Relaxed structures: Si/Ge on Si0.6875Ge0.3125(001)

Each layer is strained to the substrate's lattice, and an alloy is one quasirandom cell.

Bulk Ge, strained in its (001) plane (Ge4), relaxed in r2SCAN+rVV10:
{"group": "I4_1/amd", "origin": 2, "cell": {"a": 3.889, "c": 5.762}, "sites": [["Ge", "4a", 0, 0.25, 0.875]]}

A superlattice of the two layers (Ge12Si12), relaxed in r2SCAN:
24
Lattice="3.8891 0 0 0 3.8891 0 0 0 33.4235" pbc="T T T"
Si 0 0 0.685
Si 1.945 0 2.022
Si 1.945 1.945 3.366
Si 0 1.945 4.71
Si 0 0 6.054
Si 1.945 0 7.398
Si 1.945 1.945 8.741
Si 0 1.945 10.085
Si 0 0 11.429
Si 1.945 0 12.773
Si 1.945 1.945 14.117
Si 0 1.945 15.454
Ge 0 0 16.841
Ge 1.945 0 18.289
Ge 1.945 1.945 19.73
Ge 0 1.945 21.173
Ge 0 0 22.617
Ge 1.945 0 24.06
Ge 1.945 1.945 25.503
Ge 0 1.945 26.946
Ge 0 0 28.388
Ge 1.945 0 29.83
Ge 1.945 1.945 31.272
Ge 0 1.945 32.72
